Relaxed point defects in Hf2InN (P63/mmc)

Each is one defect in a periodic cell, named by the atoms that it adds and removes. Nearby atoms may have rearranged, and its site needn't be the most stable one. Unless it was free, the lattice is the bulk crystal's, which may come from another functional.

Se in place of one N atom (Hf36In18N17Se), relaxed in r2SCAN:
72
Lattice="-9.6967 0 0 4.8483 -8.3976 0 0 0 14.7992" pbc="T T T"
Se -4.845 -8.396 0.001
N -1.584 -8.395 0.001
N 1.592 -8.395 0.001
N -6.475 -5.572 0.001
N -3.214 -5.572 0.001
N -8.063 -2.822 0.001
N -4.845 -2.797 0.023
N -1.626 -2.822 0.001
Hf 0.003 -7.446 1.267
Hf -4.845 -4.657 1.261
Hf -1.598 -4.672 1.267
Hf 1.605 -4.672 1.267
Hf -6.456 -1.867 1.261
Hf -3.235 -1.868 1.262
Hf -3.057 -7.363 1.36
Hf 3.063 -7.364 1.359
Hf 0.003 -2.063 1.359
In -4.845 -6.523 3.716
In -6.464 -3.732 3.708
In -3.226 -3.733 3.708
In -8.071 -0.935 3.716
In -4.846 -0.927 3.708
In -1.621 -0.936 3.716
In -1.577 -6.509 3.763
In 1.585 -6.509 3.763
In 0.004 -3.77 3.763
Hf -3.232 -7.464 6.155
Hf 0.004 -7.465 6.168
Hf 3.239 -7.464 6.155
Hf -4.845 -4.662 6.155
Hf -1.614 -4.662 6.168
Hf 1.622 -4.662 6.167
Hf -6.459 -1.865 6.155
Hf -3.23 -1.865 6.155
Hf 0.004 -1.861 6.155
N -4.844 -8.395 7.401
N -1.618 -8.395 7.401
N 1.626 -8.395 7.401
N -6.458 -5.601 7.401
N -3.231 -5.601 7.401
N 0.004 -5.596 7.402
N -8.08 -2.792 7.401
N -4.845 -2.797 7.4
N -1.609 -2.792 7.401
Hf -4.845 -6.533 8.647
Hf -1.611 -6.529 8.646
Hf 1.618 -6.529 8.647
Hf -6.463 -3.731 8.634
Hf -3.227 -3.731 8.634
Hf 0.004 -3.732 8.647
Hf -8.08 -0.929 8.647
Hf -4.845 -0.929 8.634
Hf -1.61 -0.929 8.646
In -4.845 -4.623 11.039
In -6.426 -1.884 11.039
In -3.263 -1.884 11.039
In -3.224 -7.46 11.085
In 0.002 -7.467 11.094
In 3.228 -7.458 11.085
In -1.617 -4.662 11.094
In 1.622 -4.662 11.094
In 0.003 -1.873 11.085
Hf -4.845 -6.331 13.442
Hf -7.905 -1.03 13.442
Hf -1.784 -1.03 13.442
Hf -1.607 -6.526 13.541
Hf 1.615 -6.526 13.54
Hf -6.446 -3.722 13.534
Hf -3.242 -3.722 13.535
Hf 0.004 -3.736 13.54
Hf -4.844 -0.947 13.535
N 0.003 -5.596 14.778

S in place of one N atom (Hf36In18N17S), relaxed in r2SCAN:
72
Lattice="-9.6967 0 0 4.8483 -8.3976 0 0 0 14.7992" pbc="T T T"
S -4.845 -8.396 0.001
N -1.588 -8.396 0.001
N 1.595 -8.395 0.001
N -6.473 -5.576 0.001
N -3.216 -5.575 0.001
N -8.065 -2.818 0.001
N -4.845 -2.797 0.016
N -1.625 -2.818 0.001
Hf 0.003 -7.452 1.264
Hf -3.11 -7.394 1.321
Hf 3.117 -7.394 1.321
Hf -4.845 -4.656 1.261
Hf -1.604 -4.669 1.264
Hf 1.61 -4.669 1.264
Hf 0.003 -2.002 1.321
Hf -6.455 -1.868 1.261
Hf -3.235 -1.868 1.262
In -4.844 -6.524 3.712
In -1.589 -6.516 3.741
In 1.597 -6.516 3.741
In 0.004 -3.756 3.741
In -6.463 -3.731 3.707
In -3.228 -3.732 3.707
In -8.072 -0.933 3.712
In -4.846 -0.93 3.707
In -1.619 -0.935 3.712
Hf -3.23 -7.464 6.154
Hf 0.004 -7.464 6.16
Hf 3.237 -7.463 6.154
Hf -4.845 -4.662 6.155
Hf -1.614 -4.662 6.16
Hf 1.621 -4.662 6.159
Hf -6.46 -1.865 6.155
Hf -3.229 -1.865 6.154
Hf 0.004 -1.862 6.154
N -4.845 -8.395 7.4
N -1.615 -8.396 7.401
N 1.622 -8.396 7.401
N -6.459 -5.599 7.401
N -3.23 -5.599 7.401
N 0.004 -5.596 7.402
N -8.078 -2.795 7.401
N -4.845 -2.797 7.4
N -1.611 -2.795 7.401
Hf -4.845 -6.531 8.647
Hf -1.611 -6.529 8.647
Hf 1.619 -6.529 8.647
Hf -6.462 -3.731 8.642
Hf -3.227 -3.731 8.642
Hf 0.004 -3.732 8.647
Hf -8.079 -0.93 8.647
Hf -4.845 -0.93 8.642
Hf -1.611 -0.93 8.647
In -3.225 -7.461 11.09
In 0.002 -7.465 11.095
In 3.23 -7.459 11.09
In -1.615 -4.663 11.095
In 1.62 -4.663 11.094
In -4.845 -4.637 11.061
In -6.438 -1.878 11.061
In -3.251 -1.877 11.061
In 0.004 -1.871 11.09
Hf -1.606 -6.526 13.541
Hf 1.614 -6.525 13.541
Hf -4.845 -6.392 13.48
Hf -6.451 -3.725 13.537
Hf -3.238 -3.725 13.538
Hf 0.004 -3.737 13.541
Hf -7.958 -0.999 13.48
Hf -1.731 -1 13.48
Hf -4.845 -0.941 13.538
N 0.004 -5.596 14.785

B in place of one N atom (BHf36In18N17), relaxed in r2SCAN:
72
Lattice="-9.6967 0 0 4.8483 -8.3976 0 0 0 14.7992" pbc="T T T"
N -3.221 -5.579 0
N 3.221 -5.579 0
N -4.848 -2.799 0.01
N -1.628 -2.819 0
N 1.628 -2.819 0
N -6.442 0 0
N -3.255 0 0
B 0 0 0
Hf -4.848 -4.664 1.249
Hf -6.463 -1.867 1.249
Hf -3.233 -1.867 1.249
Hf 0 -7.455 1.259
Hf -3.197 -7.444 1.259
Hf 3.197 -7.444 1.259
Hf -1.608 -4.67 1.259
Hf 1.608 -4.67 1.259
Hf 0 -1.907 1.259
In -4.848 -6.53 3.701
In -1.608 -6.527 3.719
In 1.608 -6.527 3.719
In -6.464 -3.732 3.704
In -3.233 -3.732 3.704
In 0 -3.741 3.719
In -8.08 -0.934 3.701
In -4.848 -0.934 3.704
In -1.617 -0.934 3.701
Hf -3.235 -7.466 6.148
Hf 3.235 -7.466 6.148
Hf 0 -1.863 6.148
Hf 0 -7.466 6.155
Hf -4.848 -4.665 6.153
Hf -1.618 -4.664 6.155
Hf 1.618 -4.664 6.155
Hf -6.465 -1.866 6.153
Hf -3.232 -1.866 6.153
N -3.234 -5.601 7.4
N 0 -5.598 7.399
N 3.234 -5.601 7.4
N -4.848 -2.799 7.4
N -1.615 -2.797 7.4
N 1.615 -2.797 7.4
N -6.467 0 7.4
N -3.229 0 7.4
N 0 0 7.4
Hf -1.616 -6.532 8.646
Hf 1.616 -6.532 8.646
Hf -6.466 -3.733 8.644
Hf -3.231 -3.733 8.644
Hf 0 -3.732 8.646
Hf -4.848 -0.931 8.644
Hf -4.848 -6.534 8.651
Hf -8.083 -0.932 8.651
Hf -1.614 -0.932 8.651
In -3.231 -7.464 11.098
In 0 -7.464 11.095
In 3.231 -7.464 11.098
In -4.848 -4.656 11.08
In -1.615 -4.666 11.095
In 1.615 -4.666 11.095
In -6.457 -1.871 11.08
In -3.24 -1.871 11.08
In 0 -1.867 11.098
Hf -4.848 -6.49 13.54
Hf -6.457 -3.728 13.54
Hf -3.24 -3.728 13.54
Hf -8.045 -0.954 13.54
Hf -1.652 -0.954 13.54
Hf -4.848 -0.942 13.54
Hf -1.615 -6.531 13.551
Hf 1.615 -6.531 13.551
Hf 0 -3.734 13.551
N 0 -5.598 14.789

Si in place of one N atom (Hf36In18N17Si), relaxed in r2SCAN:
72
Lattice="-9.6967 0 0 4.8483 -8.3976 0 0 0 14.7992" pbc="T T T"
N -3.211 -5.561 0
N 3.211 -5.561 0
N -4.848 -2.799 0.03
N -1.638 -2.837 0
N 1.638 -2.837 0
N -6.421 0 0
N -3.276 0 0
Si 0 0 0
Hf -3.086 -7.38 1.324
Hf 0 -7.449 1.268
Hf 3.086 -7.38 1.324
Hf -4.848 -4.662 1.26
Hf -1.602 -4.673 1.268
Hf 1.602 -4.673 1.268
Hf 0 -2.035 1.324
Hf -6.461 -1.868 1.26
Hf -3.235 -1.868 1.26
In -4.848 -6.526 3.711
In -6.466 -3.733 3.711
In -3.231 -3.733 3.711
In -8.076 -0.936 3.711
In -4.848 -0.931 3.711
In -1.621 -0.936 3.711
In -1.589 -6.516 3.755
In 1.589 -6.516 3.755
In 0 -3.764 3.755
Hf -3.236 -7.467 6.152
Hf 0 -7.468 6.165
Hf 3.236 -7.467 6.152
Hf -4.848 -4.665 6.158
Hf -1.619 -4.664 6.165
Hf 1.619 -4.664 6.165
Hf -6.464 -1.866 6.158
Hf -3.233 -1.866 6.158
Hf 0 -1.862 6.152
N -3.236 -5.604 7.4
N 0 -5.598 7.398
N 3.236 -5.604 7.4
N -4.848 -2.799 7.401
N -1.613 -2.793 7.4
N 1.613 -2.793 7.4
N -6.471 0 7.4
N -3.225 0 7.4
N 0 0 7.4
Hf -4.848 -6.536 8.647
Hf -1.615 -6.531 8.641
Hf 1.615 -6.531 8.641
Hf -6.467 -3.734 8.634
Hf -3.23 -3.734 8.634
Hf 0 -3.733 8.641
Hf -8.085 -0.931 8.647
Hf -4.848 -0.93 8.634
Hf -1.612 -0.931 8.647
In -4.848 -4.634 11.045
In -6.437 -1.882 11.045
In -3.26 -1.882 11.045
In -3.227 -7.462 11.088
In 0 -7.466 11.089
In 3.227 -7.462 11.088
In -1.618 -4.665 11.089
In 1.618 -4.665 11.089
In 0 -1.872 11.088
Hf -1.613 -6.53 13.539
Hf 1.613 -6.53 13.539
Hf -4.848 -6.363 13.475
Hf -6.451 -3.724 13.531
Hf -3.246 -3.724 13.531
Hf 0 -3.736 13.539
Hf -7.934 -1.017 13.475
Hf -1.762 -1.017 13.475
Hf -4.848 -0.949 13.531
N 0 -5.598 14.769

P in place of one N atom (Hf36In18N17P), relaxed in r2SCAN:
72
Lattice="-9.6967 0 0 4.8483 -8.3976 0 0 0 14.7992" pbc="T T T"
P -4.845 -8.396 0.001
N -1.58 -8.396 0.001
N 1.587 -8.395 0.001
N -6.477 -5.568 0.001
N -3.212 -5.568 0.001
N -8.061 -2.826 0.001
N -4.845 -2.797 0.018
N -1.629 -2.825 0.001
Hf 0.003 -7.451 1.266
Hf -3.105 -7.391 1.32
Hf 3.111 -7.391 1.32
Hf -4.845 -4.656 1.262
Hf -1.603 -4.67 1.266
Hf 1.609 -4.67 1.266
Hf 0.003 -2.008 1.32
Hf -6.455 -1.868 1.262
Hf -3.236 -1.868 1.262
In -4.845 -6.524 3.712
In -1.588 -6.516 3.747
In 1.595 -6.516 3.746
In 0.003 -3.759 3.746
In -6.463 -3.732 3.71
In -3.228 -3.732 3.71
In -8.072 -0.934 3.712
In -4.846 -0.93 3.71
In -1.62 -0.936 3.712
Hf -3.231 -7.464 6.154
Hf 0.004 -7.465 6.163
Hf 3.238 -7.464 6.154
Hf -4.844 -4.663 6.157
Hf -1.614 -4.662 6.163
Hf 1.622 -4.662 6.162
Hf -6.46 -1.864 6.157
Hf -3.229 -1.864 6.156
Hf 0.004 -1.861 6.154
N -4.844 -8.395 7.4
N -1.617 -8.395 7.401
N 1.625 -8.395 7.401
N -6.458 -5.6 7.401
N -3.231 -5.6 7.401
N 0.004 -5.596 7.401
N -8.079 -2.793 7.401
N -4.844 -2.797 7.401
N -1.61 -2.793 7.401
Hf -4.845 -6.532 8.648
Hf -1.612 -6.529 8.645
Hf 1.619 -6.529 8.645
Hf -6.462 -3.731 8.639
Hf -3.227 -3.731 8.639
Hf 0.004 -3.731 8.645
Hf -8.079 -0.929 8.648
Hf -4.845 -0.929 8.639
Hf -1.61 -0.93 8.648
In -3.224 -7.46 11.09
In 0.003 -7.465 11.092
In 3.229 -7.458 11.09
In -1.615 -4.663 11.092
In 1.621 -4.662 11.092
In -4.845 -4.635 11.056
In -6.437 -1.878 11.056
In -3.253 -1.878 11.056
In 0.003 -1.872 11.09
Hf -1.606 -6.525 13.54
Hf 1.614 -6.525 13.54
Hf -4.845 -6.386 13.481
Hf -6.45 -3.724 13.535
Hf -3.239 -3.724 13.536
Hf 0.004 -3.737 13.54
Hf -7.953 -1.003 13.481
Hf -1.737 -1.003 13.481
Hf -4.845 -0.943 13.536
N 0.004 -5.596 14.783

Cl in place of one N atom (ClHf36In18N17), relaxed in r2SCAN:
72
Lattice="-9.6967 0 0 4.8483 -8.3976 0 0 0 14.7992" pbc="T T T"
N -3.224 -5.584 0
N 3.224 -5.584 0
N -4.848 -2.799 0.019
N -1.625 -2.814 0
N 1.625 -2.814 0
N -6.447 0 0
N -3.249 0 0
Cl 0 0 0
Hf 0 -7.452 1.264
Hf -3.097 -7.387 1.334
Hf 3.097 -7.387 1.334
Hf -4.848 -4.661 1.259
Hf -1.605 -4.672 1.264
Hf 1.605 -4.672 1.264
Hf 0 -2.022 1.334
Hf -6.46 -1.868 1.259
Hf -3.236 -1.868 1.259
In -4.848 -6.526 3.713
In -1.592 -6.518 3.743
In 1.592 -6.518 3.743
In 0 -3.76 3.743
In -6.465 -3.733 3.704
In -3.232 -3.733 3.704
In -8.076 -0.936 3.713
In -4.848 -0.932 3.704
In -1.621 -0.936 3.713
Hf -3.234 -7.465 6.154
Hf 0 -7.466 6.158
Hf 3.234 -7.465 6.154
Hf -4.848 -4.663 6.152
Hf -1.617 -4.665 6.158
Hf 1.617 -4.665 6.158
Hf -6.463 -1.867 6.152
Hf -3.234 -1.867 6.152
Hf 0 -1.864 6.154
N -3.233 -5.6 7.4
N 0 -5.598 7.401
N 3.233 -5.6 7.4
N -4.848 -2.799 7.399
N -1.615 -2.797 7.4
N 1.615 -2.797 7.4
N -6.467 0 7.4
N -3.23 0 7.4
N 0 0 7.4
Hf -4.848 -6.533 8.645
Hf -1.614 -6.531 8.648
Hf 1.614 -6.531 8.648
Hf -6.466 -3.733 8.641
Hf -3.231 -3.733 8.641
Hf 0 -3.734 8.648
Hf -8.082 -0.932 8.645
Hf -4.848 -0.932 8.641
Hf -1.614 -0.932 8.645
In -3.227 -7.462 11.086
In 0 -7.465 11.095
In 3.227 -7.462 11.086
In -1.617 -4.665 11.095
In 1.617 -4.665 11.095
In -4.848 -4.638 11.056
In -6.441 -1.88 11.056
In -3.256 -1.88 11.056
In 0 -1.872 11.086
Hf -1.612 -6.529 13.541
Hf 1.612 -6.529 13.541
Hf -4.848 -6.376 13.465
Hf -6.454 -3.726 13.535
Hf -3.243 -3.726 13.535
Hf 0 -3.737 13.541
Hf -7.946 -1.011 13.465
Hf -1.751 -1.011 13.465
Hf -4.848 -0.945 13.535
N 0 -5.598 14.78

H in place of one N atom (HHf36In18N17), relaxed in r2SCAN:
72
Lattice="-9.6967 0 0 4.8483 -8.3976 0 0 0 14.7992" pbc="T T T"
H -4.845 -8.396 0.001
N -1.57 -8.395 0.001
N 1.577 -8.395 0.001
N -6.482 -5.559 0.001
N -3.207 -5.559 0.001
N -8.055 -2.834 0.001
N -4.845 -2.797 0.034
N -1.634 -2.834 0.001
Hf -3.208 -7.451 1.239
Hf 3.216 -7.451 1.239
Hf -4.845 -4.684 1.236
Hf -6.479 -1.854 1.236
Hf -3.21 -1.854 1.236
Hf 0.004 -1.887 1.239
Hf 0.004 -7.451 1.258
Hf -1.602 -4.669 1.258
Hf 1.61 -4.669 1.258
In -4.845 -6.535 3.704
In -1.623 -6.535 3.703
In 1.63 -6.535 3.703
In -6.455 -3.727 3.701
In -3.235 -3.727 3.7
In 0.004 -3.719 3.703
In -8.082 -0.928 3.704
In -4.845 -0.938 3.7
In -1.608 -0.928 3.704
Hf -3.231 -7.464 6.148
Hf 0.003 -7.465 6.149
Hf 3.237 -7.464 6.147
Hf -1.615 -4.663 6.149
Hf 1.621 -4.663 6.149
Hf 0.003 -1.862 6.147
Hf -4.845 -4.662 6.16
Hf -6.46 -1.865 6.16
Hf -3.231 -1.865 6.16
N -4.845 -8.396 7.401
N -1.614 -8.396 7.401
N 1.62 -8.396 7.401
N -6.461 -5.597 7.401
N -3.23 -5.597 7.401
N 0.003 -5.597 7.394
N -8.078 -2.797 7.401
N -4.845 -2.797 7.408
N -1.613 -2.797 7.401
Hf -1.611 -6.529 8.642
Hf 1.618 -6.529 8.642
Hf 0.003 -3.732 8.642
Hf -4.845 -6.532 8.654
Hf -6.463 -3.732 8.653
Hf -3.227 -3.732 8.653
Hf -8.079 -0.93 8.654
Hf -4.845 -0.929 8.653
Hf -1.611 -0.93 8.654
In -3.234 -7.465 11.097
In 0.004 -7.455 11.101
In 3.241 -7.466 11.098
In -4.845 -4.675 11.099
In -1.606 -4.667 11.101
In 1.613 -4.667 11.101
In -6.471 -1.858 11.099
In -3.219 -1.858 11.099
In 0.003 -1.858 11.098
Hf -6.451 -3.724 13.543
Hf -3.239 -3.724 13.543
Hf -4.845 -0.943 13.543
Hf -4.844 -6.506 13.563
Hf -1.63 -6.54 13.566
Hf 1.638 -6.54 13.566
Hf 0.004 -3.709 13.566
Hf -8.056 -0.943 13.563
Hf -1.632 -0.943 13.563
N 0.004 -5.596 14.768

F in place of one N atom (FHf36In18N17), relaxed in r2SCAN:
72
Lattice="-9.6967 0 0 4.8483 -8.3976 0 0 0 14.7992" pbc="T T T"
N -3.238 -5.609 0
N 3.238 -5.609 0
N -4.848 -2.799 0.02
N -1.61 -2.789 0
N 1.61 -2.789 0
N -6.476 0 0
N -3.22 0 0
F 0 0 0
Hf -4.848 -4.68 1.249
Hf -6.477 -1.859 1.249
Hf -3.22 -1.859 1.249
Hf 0 -7.456 1.252
Hf -3.127 -7.404 1.329
Hf 3.127 -7.404 1.329
Hf -1.608 -4.67 1.252
Hf 1.608 -4.67 1.252
Hf 0 -1.988 1.329
In -4.848 -6.529 3.718
In -1.605 -6.525 3.729
In 1.605 -6.525 3.729
In -6.466 -3.733 3.697
In -3.231 -3.733 3.697
In 0 -3.745 3.729
In -8.079 -0.934 3.718
In -4.848 -0.932 3.697
In -1.618 -0.934 3.718
Hf -3.233 -7.465 6.153
Hf 0 -7.465 6.155
Hf 3.233 -7.465 6.153
Hf -4.848 -4.661 6.152
Hf -1.617 -4.665 6.155
Hf 1.617 -4.665 6.155
Hf -6.461 -1.868 6.152
Hf -3.236 -1.868 6.152
Hf 0 -1.865 6.153
N -3.233 -5.599 7.4
N 0 -5.598 7.394
N 3.233 -5.599 7.4
N -4.848 -2.799 7.405
N -1.616 -2.799 7.4
N 1.616 -2.799 7.4
N -6.465 0 7.4
N -3.231 0 7.4
N 0 0 7.4
Hf -4.848 -6.533 8.646
Hf -1.613 -6.529 8.647
Hf 1.613 -6.529 8.647
Hf -6.465 -3.733 8.644
Hf -3.232 -3.733 8.644
Hf 0 -3.736 8.647
Hf -8.082 -0.933 8.646
Hf -4.848 -0.932 8.644
Hf -1.615 -0.933 8.646
In -3.231 -7.464 11.082
In 0 -7.466 11.102
In 3.231 -7.464 11.082
In -4.848 -4.653 11.07
In -1.617 -4.665 11.102
In 1.617 -4.665 11.102
In -6.454 -1.872 11.07
In -3.243 -1.872 11.07
In 0 -1.868 11.082
Hf -4.848 -6.41 13.47
Hf -6.457 -3.728 13.547
Hf -3.24 -3.728 13.547
Hf -7.975 -0.994 13.47
Hf -1.722 -0.994 13.47
Hf -4.848 -0.942 13.547
Hf -1.629 -6.539 13.55
Hf 1.629 -6.539 13.55
Hf 0 -3.718 13.55
N 0 -5.598 14.779

C in place of one N atom (CHf36In18N17), relaxed in r2SCAN:
72
Lattice="-9.6967 0 0 4.8483 -8.3976 0 0 0 14.7992" pbc="T T T"
C -4.845 -8.396 0.001
N -1.604 -8.396 0.001
N 1.611 -8.395 0.001
N -6.465 -5.589 0.001
N -3.224 -5.589 0.001
N 0.004 -5.596 0
N -8.073 -2.805 0.001
N -4.844 -2.797 0.003
N -1.617 -2.805 0.001
Hf -3.221 -7.458 1.251
Hf 0.004 -7.459 1.255
Hf 3.228 -7.459 1.25
Hf -4.845 -4.661 1.25
Hf -1.61 -4.665 1.255
Hf 1.617 -4.665 1.255
Hf -6.459 -1.865 1.25
Hf -3.231 -1.866 1.251
Hf 0.003 -1.872 1.25
In -4.844 -6.529 3.7
In -1.607 -6.526 3.708
In 1.617 -6.528 3.708
In -6.462 -3.731 3.703
In -3.23 -3.731 3.703
In 0.004 -3.733 3.708
In -8.077 -0.931 3.7
In -4.846 -0.932 3.703
In -1.615 -0.932 3.701
Hf -3.23 -7.463 6.149
Hf 3.237 -7.463 6.149
Hf 0.004 -1.863 6.149
Hf 0.004 -7.463 6.153
Hf -4.845 -4.664 6.151
Hf -1.613 -4.663 6.153
Hf 1.621 -4.663 6.152
Hf -6.461 -1.864 6.151
Hf -3.228 -1.864 6.151
N -4.845 -8.396 7.4
N -1.614 -8.396 7.4
N 1.621 -8.396 7.401
N -6.46 -5.598 7.401
N -3.23 -5.598 7.4
N 0.004 -5.596 7.402
N -8.078 -2.796 7.401
N -4.845 -2.797 7.4
N -1.612 -2.796 7.401
Hf -6.462 -3.731 8.649
Hf -3.228 -3.731 8.649
Hf -4.845 -0.93 8.649
Hf -4.845 -6.531 8.653
Hf -1.613 -6.53 8.65
Hf 1.62 -6.529 8.651
Hf 0.004 -3.73 8.651
Hf -8.078 -0.93 8.652
Hf -1.612 -0.931 8.652
In -3.229 -7.463 11.101
In 0.002 -7.463 11.099
In 3.235 -7.462 11.101
In -4.846 -4.66 11.094
In -1.614 -4.664 11.099
In 1.618 -4.664 11.099
In -6.458 -1.867 11.094
In -3.232 -1.866 11.094
In 0.003 -1.865 11.101
Hf -6.457 -3.728 13.546
Hf -3.231 -3.728 13.547
Hf -4.844 -0.934 13.547
Hf -4.845 -6.521 13.551
Hf -1.611 -6.528 13.552
Hf 1.619 -6.528 13.551
Hf 0.005 -3.732 13.551
Hf -8.07 -0.935 13.551
Hf -1.62 -0.935 13.551
